Relaxed structures: P63/mmc Ti2GaN(0001) on Fm-3m ZrC(100)

15 cells of Ti2GaN(0001) on 10 of ZrC(100), with [25-70] along [01-2]; the film is strained by −0.6% and −4.3% in the plane and +1.4% along its normal. The learned potential PET-MAD placed the film on the substrate, for up to three pairs of terminations. DFT then relaxed up to 6 Å on each side of the interface, with the rest of the substrate held and the rest of the film rigid, and the same atoms of each slab alone.

The interface (50 C, 30 Ga, 30 N, 60 Ti and 50 Zr atoms), relaxed in r2SCAN+rVV10:
220
Lattice="3.3272 9.9815 0 -9.9815 3.3272 0 0 0 36" pbc="T T F"
C -1.665 1.66 6.527
C -8.319 4.987 6.527
C -4.992 4.988 6.527
C -1.665 4.987 6.527
C 1.662 4.988 6.527
C -4.992 8.315 6.527
C -1.665 8.315 6.527
C 1.662 8.315 6.527
C -4.992 11.642 6.527
C -1.665 11.642 6.527
Zr -6.657 3.326 6.603
Zr -3.33 3.326 6.603
Zr -0.003 3.326 6.603
Zr -6.657 6.654 6.603
Zr -3.33 6.654 6.603
Zr -0.003 6.654 6.603
Zr -6.657 9.981 6.603
Zr -3.33 9.981 6.603
Zr -0.003 9.981 6.603
Zr 3.324 9.981 6.603
Zr -4.992 1.665 8.896
Zr -1.665 1.665 8.896
C -6.657 3.325 8.857
C -3.33 3.325 8.857
C -0.003 3.325 8.857
Zr -8.319 4.992 8.896
Zr -4.992 4.992 8.896
Zr -1.665 4.992 8.896
Zr 1.662 4.992 8.896
C -6.657 6.652 8.857
C -3.33 6.653 8.857
C -0.003 6.653 8.857
Zr -4.992 8.319 8.896
Zr -1.665 8.319 8.896
Zr 1.662 8.319 8.896
C -6.657 9.98 8.857
C -3.33 9.98 8.857
C -0.003 9.98 8.857
C 3.324 9.98 8.857
Zr -4.992 11.646 8.896
Zr 0 0 11.216
C -4.991 1.664 11.216
C -1.664 1.664 11.216
Zr -6.654 3.327 11.216
Zr -3.327 3.327 11.216
Zr 0 3.327 11.216
C -8.318 4.991 11.216
C -4.991 4.991 11.216
C -1.664 4.991 11.216
C 1.664 4.991 11.216
Zr -6.654 6.654 11.216
Zr -3.327 6.654 11.216
Zr 0 6.654 11.216
C -4.991 8.318 11.216
C -1.664 8.318 11.216
C 1.664 8.318 11.216
Zr -6.654 9.982 11.216
Zr -3.327 9.982 11.216
Zr 0 9.982 11.216
C -4.991 11.645 11.216
Zr -4.988 1.663 13.47
Zr -1.657 1.659 13.489
Zr -8.323 4.991 13.532
Zr -4.991 4.995 13.495
Zr -1.674 4.983 13.493
Zr -4.996 8.333 13.537
Zr -1.653 8.31 13.538
Zr -4.98 11.654 13.467
C -9.959 3.341 13.64
C -6.644 3.327 13.648
C -0.03 3.32 13.638
Zr 1.651 4.993 13.552
C -6.662 6.644 13.602
C -3.33 6.633 13.583
C -0.006 6.642 13.571
Zr 1.685 8.323 13.554
C -6.637 10.002 13.57
C -3.323 10.009 13.574
C 0.011 10 13.597
C -3.334 3.323 13.651
Zr -3.337 6.722 15.792
Zr 0.016 6.674 15.794
Zr -6.665 6.773 15.814
Zr -3.305 9.924 15.794
Zr 0.016 9.86 15.824
Zr -6.665 9.962 15.802
Zr -3.361 3.309 15.928
Zr -6.604 3.381 15.925
Zr -0.012 3.4 15.891
C -4.954 8.347 15.913
C -1.695 8.309 15.904
Zr -6.615 13.24 15.918
C -8.306 8.339 15.958
C 1.66 8.295 15.976
C -1.715 4.916 16.513
C -8.26 5.043 16.515
C -4.954 4.99 16.57
C -1.83 1.592 16.734
C -5.024 1.7 16.692
C -4.88 11.775 16.669
Ti -1.841 8.265 18.145
Ti -4.79 8.416 18.143
Ti 1.065 8.033 18.241
Ti -7.692 8.595 18.237
Ti -0.546 5.473 18.34
Ti -3.407 5.601 18.285
Ti -6.26 5.789 18.317
Ti -0.342 10.851 18.313
Ti -3.217 11.031 18.285
Ti -0.875 0.557 18.431
Ti 0.92 2.775 18.401
Ti -1.974 3.123 18.361
Ti -4.969 3.327 18.351
Ti -7.969 3.521 18.358
Ti -6.071 11.139 18.367
N -0.468 7.265 19.43
N -3.345 7.462 19.385
N -6.227 7.653 19.429
N -1.812 9.934 19.42
N -4.694 10.12 19.443
N 0.888 4.551 19.517
N 1.045 9.703 19.523
N -7.584 10.331 19.464
N -0.657 2.158 19.611
N -3.552 2.413 19.587
N -6.473 2.603 19.578
N -1.987 4.812 19.57
N -4.878 5.006 19.584
N -7.76 5.204 19.606
N -6.054 12.794 19.595
Ti 0.924 6.294 20.637
Ti -1.956 6.555 20.622
Ti -4.817 6.759 20.619
Ti -0.429 8.95 20.63
Ti -3.292 9.162 20.591
Ti -6.177 9.363 20.626
Ti -2.177 1.4 20.738
Ti -0.592 3.853 20.723
Ti -3.475 4.08 20.716
Ti -6.373 4.273 20.719
Ti -7.684 6.96 20.679
Ti 2.446 8.696 20.697
Ti -1.735 11.589 20.687
Ti -4.635 11.796 20.702
Ti -9.265 4.487 20.75
Ga -0.787 0.425 22.864
Ga 0.765 2.865 22.864
Ga -2.118 3.087 22.864
Ga -5.002 3.309 22.864
Ga -7.885 3.531 22.864
Ga -0.566 5.527 22.864
Ga -3.449 5.749 22.864
Ga -6.333 5.971 22.864
Ga 0.987 7.967 22.864
Ga -1.897 8.189 22.864
Ga -4.78 8.411 22.864
Ga -7.664 8.632 22.864
Ga -0.344 10.629 22.864
Ga -3.228 10.85 22.864
Ga -6.111 11.072 22.864
Ti -2.194 1.389 25.021
Ti -0.641 3.829 25.021
Ti -3.525 4.051 25.021
Ti -6.408 4.272 25.021
Ti -9.292 4.494 25.021
Ti 0.912 6.269 25.021
Ti -1.972 6.49 25.021
Ti -4.855 6.712 25.021
Ti -7.739 6.934 25.021
Ti 2.464 8.709 25.021
Ti -0.419 8.93 25.021
Ti -3.303 9.152 25.021
Ti -6.186 9.374 25.021
Ti -1.75 11.592 25.021
Ti -4.634 11.814 25.021
N -0.707 2.132 26.205
N -3.591 2.354 26.205
N -6.474 2.576 26.205
N 0.846 4.572 26.205
N -2.038 4.794 26.205
N -4.922 5.016 26.205
N -7.805 5.238 26.205
N -0.485 7.234 26.205
N -3.369 7.456 26.205
N -6.253 7.677 26.205
N 1.067 9.674 26.205
N -1.816 9.896 26.205
N -4.7 10.117 26.205
N -7.583 10.339 26.205
N -6.031 12.779 26.205
Ti -0.772 0.434 27.379
Ti 0.781 2.874 27.379
Ti -2.103 3.096 27.379
Ti -4.986 3.318 27.379
Ti -7.87 3.54 27.379
Ti -0.55 5.536 27.379
Ti -3.434 5.758 27.379
Ti -6.317 5.98 27.379
Ti 1.002 7.976 27.379
Ti -1.881 8.198 27.379
Ti -4.765 8.419 27.379
Ti -7.648 8.641 27.379
Ti -0.328 10.638 27.379
Ti -3.212 10.859 27.379
Ti -6.095 11.081 27.379
Ga -2.177 1.396 29.563
Ga -0.624 3.836 29.563
Ga -3.508 4.058 29.563
Ga -6.391 4.279 29.563
Ga -9.275 4.501 29.563
Ga 0.929 6.276 29.563
Ga -1.955 6.498 29.563
Ga -4.838 6.719 29.563
Ga -7.722 6.941 29.563
Ga 2.481 8.716 29.563
Ga -0.402 8.938 29.563
Ga -3.286 9.159 29.563
Ga -6.169 9.381 29.563
Ga -1.733 11.599 29.563
Ga -4.617 11.821 29.563

The strained slab of P63/mmc Ti2GaN(0001) alone (30 Ga, 30 N and 60 Ti atoms), relaxed in r2SCAN+rVV10:
120
Lattice="3.3272 9.9815 0 -9.9815 3.3272 0 0 0 25.6" pbc="T T F"
Ti -0.731 0.456 7.192
Ti 0.821 2.896 7.192
Ti -2.062 3.117 7.192
Ti -4.946 3.339 7.192
Ti -7.829 3.561 7.192
Ti -0.51 5.557 7.192
Ti -3.393 5.779 7.192
Ti -6.277 6.001 7.192
Ti 1.043 7.997 7.192
Ti -1.84 8.219 7.192
Ti -4.724 8.441 7.192
Ti -7.608 8.663 7.192
Ti -0.288 10.659 7.192
Ti -3.171 10.881 7.192
Ti -6.055 11.103 7.192
N -0.663 2.154 8.352
N -3.547 2.375 8.352
N -6.43 2.597 8.352
N 0.89 4.593 8.352
N -1.994 4.815 8.352
N -4.878 5.037 8.352
N -7.761 5.259 8.352
N -0.441 7.255 8.352
N -3.325 7.477 8.352
N -6.208 7.699 8.352
N 1.111 9.695 8.352
N -1.772 9.917 8.352
N -4.656 10.139 8.352
N -7.539 10.361 8.352
N -5.987 12.8 8.352
Ti -2.147 1.411 9.526
Ti -0.595 3.851 9.526
Ti -3.478 4.073 9.526
Ti -6.362 4.295 9.526
Ti -9.245 4.517 9.526
Ti 0.958 6.291 9.526
Ti -1.926 6.513 9.526
Ti -4.809 6.735 9.526
Ti -7.693 6.957 9.526
Ti 2.511 8.731 9.526
Ti -0.373 8.953 9.526
Ti -3.257 9.175 9.526
Ti -6.14 9.397 9.526
Ti -1.704 11.615 9.526
Ti -4.587 11.836 9.526
Ga -0.754 0.444 11.712
Ga 0.799 2.884 11.712
Ga -2.085 3.105 11.712
Ga -4.968 3.327 11.712
Ga -7.852 3.549 11.712
Ga -0.532 5.545 11.712
Ga -3.416 5.767 11.712
Ga -6.299 5.989 11.712
Ga 1.021 7.985 11.712
Ga -1.863 8.207 11.712
Ga -4.747 8.429 11.712
Ga -7.63 8.651 11.712
Ga -0.31 10.647 11.712
Ga -3.194 10.869 11.712
Ga -6.077 11.091 11.712
Ti -2.16 1.407 13.869
Ti -0.607 3.847 13.869
Ti -3.491 4.069 13.869
Ti -6.375 4.291 13.869
Ti -9.258 4.513 13.869
Ti 0.945 6.287 13.869
Ti -1.938 6.509 13.869
Ti -4.822 6.731 13.869
Ti -7.705 6.952 13.869
Ti 2.498 8.727 13.869
Ti -0.386 8.949 13.869
Ti -3.269 9.171 13.869
Ti -6.153 9.392 13.869
Ti -1.717 11.611 13.869
Ti -4.6 11.832 13.869
N -0.674 2.15 15.053
N -3.557 2.372 15.053
N -6.441 2.594 15.053
N 0.879 4.59 15.053
N -2.005 4.812 15.053
N -4.888 5.034 15.053
N -7.772 5.256 15.053
N -0.452 7.252 15.053
N -3.335 7.474 15.053
N -6.219 7.696 15.053
N 1.101 9.692 15.053
N -1.783 9.914 15.053
N -4.666 10.136 15.053
N -7.55 10.358 15.053
N -5.997 12.797 15.053
Ti -0.739 0.453 16.227
Ti 0.814 2.892 16.227
Ti -2.069 3.114 16.227
Ti -4.953 3.336 16.227
Ti -7.837 3.558 16.227
Ti -0.517 5.554 16.227
Ti -3.4 5.776 16.227
Ti -6.284 5.998 16.227
Ti 1.036 7.994 16.227
Ti -1.848 8.216 16.227
Ti -4.731 8.438 16.227
Ti -7.615 8.659 16.227
Ti -0.295 10.656 16.227
Ti -3.179 10.878 16.227
Ti -6.062 11.1 16.227
Ga -2.143 1.414 18.411
Ga -0.591 3.854 18.411
Ga -3.474 4.076 18.411
Ga -6.358 4.298 18.411
Ga -9.241 4.52 18.411
Ga 0.962 6.294 18.411
Ga -1.921 6.516 18.411
Ga -4.805 6.738 18.411
Ga -7.689 6.96 18.411
Ga 2.515 8.734 18.411
Ga -0.369 8.956 18.411
Ga -3.252 9.178 18.411
Ga -6.136 9.399 18.411
Ga -1.7 11.618 18.411
Ga -4.583 11.839 18.411
